Relaxed structures: InAl3Te4

In InAl3Te4, every Te atom was replaced by S or Se. Each began in the structure of InAl3Te4, and the atoms and the lattice relaxed within its symmetry.

InAl3Te4 (P63mc), relaxed in rev-vdW-DF2 (VASP):
{"group": "P6_3mc", "cell": {"a": 4.151, "c": 34.772}, "sites": [["Al", "2a", 0, 0, 0.0751], ["Al", "2b", "1/3", "2/3", 0.2482], ["Al", "2b", "1/3", "2/3", 0.322], ["In", "2a", 0, 0, 0.4984], ["Te", "2a", 0, 0, 0.2117], ["Te", "2a", 0, 0, 0.3583], ["Te", "2b", "1/3", "2/3", 0.1114], ["Te", "2b", "1/3", "2/3", 0.955]]}

InAl3Te4 (P63mc), relaxed in PBEsol+D3(BJ) (GPAW):
{"group": "P6_3mc", "cell": {"a": 4.054, "c": 33.384}, "sites": [["Al", "2a", 0, 0, 0.0757], ["Al", "2b", "1/3", "2/3", 0.2473], ["Al", "2b", "1/3", "2/3", 0.3234], ["In", "2a", 0, 0, 0.4973], ["Te", "2a", 0, 0, 0.209], ["Te", "2a", 0, 0, 0.3614], ["Te", "2b", "1/3", "2/3", 0.1138], ["Te", "2b", "1/3", "2/3", 0.9523]]}

InAl3S4 (P63mc), relaxed in rev-vdW-DF2 (VASP):
{"group": "P6_3mc", "cell": {"a": 3.642, "c": 31.814}, "sites": [["Al", "2a", 0, 0, 0.0801], ["Al", "2b", "1/3", "2/3", 0.244], ["Al", "2b", "1/3", "2/3", 0.3254], ["In", "2a", 0, 0, 0.496], ["S", "2a", 0, 0, 0.2112], ["S", "2a", 0, 0, 0.3575], ["S", "2b", "1/3", "2/3", 0.1122], ["S", "2b", "1/3", "2/3", 0.9538]]}

InAl3S4 (P63mc), relaxed in PBEsol+D3(BJ) (GPAW):
{"group": "P6_3mc", "cell": {"a": 3.578, "c": 30.926}, "sites": [["Al", "2a", 0, 0, 0.0804], ["Al", "2b", "1/3", "2/3", 0.2433], ["Al", "2b", "1/3", "2/3", 0.3264], ["In", "2a", 0, 0, 0.4951], ["S", "2a", 0, 0, 0.209], ["S", "2a", 0, 0, 0.3601], ["S", "2b", "1/3", "2/3", 0.114], ["S", "2b", "1/3", "2/3", 0.9518]]}

InAl3Se4 (P63mc), relaxed in rev-vdW-DF2 (VASP):
{"group": "P6_3mc", "cell": {"a": 3.827, "c": 33.027}, "sites": [["Al", "2a", 0, 0, 0.0779], ["Al", "2b", "1/3", "2/3", 0.2459], ["Al", "2b", "1/3", "2/3", 0.3239], ["In", "2a", 0, 0, 0.497], ["Se", "2a", 0, 0, 0.2112], ["Se", "2a", 0, 0, 0.3582], ["Se", "2b", "1/3", "2/3", 0.1122], ["Se", "2b", "1/3", "2/3", 0.954]]}

InAl3Se4 (P63mc), relaxed in PBEsol+D3(BJ) (GPAW):
{"group": "P6_3mc", "cell": {"a": 3.748, "c": 31.955}, "sites": [["Al", "2a", 0, 0, 0.0784], ["Al", "2b", "1/3", "2/3", 0.245], ["Al", "2b", "1/3", "2/3", 0.325], ["In", "2a", 0, 0, 0.4961], ["Se", "2a", 0, 0, 0.2087], ["Se", "2a", 0, 0, 0.3609], ["Se", "2b", "1/3", "2/3", 0.1142], ["Se", "2b", "1/3", "2/3", 0.9517]]}

InAl3Se4 (P63mc), held on the lattice of InAl3Te4, relaxed in r2SCAN+D3(BJ) (VASP):
{"group": "P6_3mc", "cell": {"a": 4.13, "c": 35.012}, "sites": [["Al", "2a", 0, 0, 0.0764], ["Al", "2b", "1/3", "2/3", 0.2472], ["Al", "2b", "1/3", "2/3", 0.3207], ["In", "2a", 0, 0, 0.4998], ["Se", "2a", 0, 0, 0.2195], ["Se", "2a", 0, 0, 0.3481], ["Se", "2b", "1/3", "2/3", 0.1038], ["Se", "2b", "1/3", "2/3", 0.9648]]}

InAl3Se4 (P63mc), held on the lattice of InAl3Te4, relaxed in rev-vdW-DF2 (VASP):
{"group": "P6_3mc", "cell": {"a": 4.151, "c": 34.773}, "sites": [["Al", "2a", 0, 0, 0.0766], ["Al", "2b", "1/3", "2/3", 0.2471], ["Al", "2b", "1/3", "2/3", 0.3216], ["In", "2a", 0, 0, 0.4989], ["Se", "2a", 0, 0, 0.2182], ["Se", "2a", 0, 0, 0.3501], ["Se", "2b", "1/3", "2/3", 0.1051], ["Se", "2b", "1/3", "2/3", 0.9627]]}

InAl3Se4 (P63mc), held on the lattice of InAl3Te4, relaxed in PBEsol+D3(BJ) (GPAW):
{"group": "P6_3mc", "cell": {"a": 4.054, "c": 33.381}, "sites": [["Al", "2a", 0, 0, 0.0764], ["Al", "2b", "1/3", "2/3", 0.247], ["Al", "2b", "1/3", "2/3", 0.324], ["In", "2a", 0, 0, 0.4965], ["Se", "2a", 0, 0, 0.2163], ["Se", "2a", 0, 0, 0.3544], ["Se", "2b", "1/3", "2/3", 0.1067], ["Se", "2b", "1/3", "2/3", 0.9589]]}
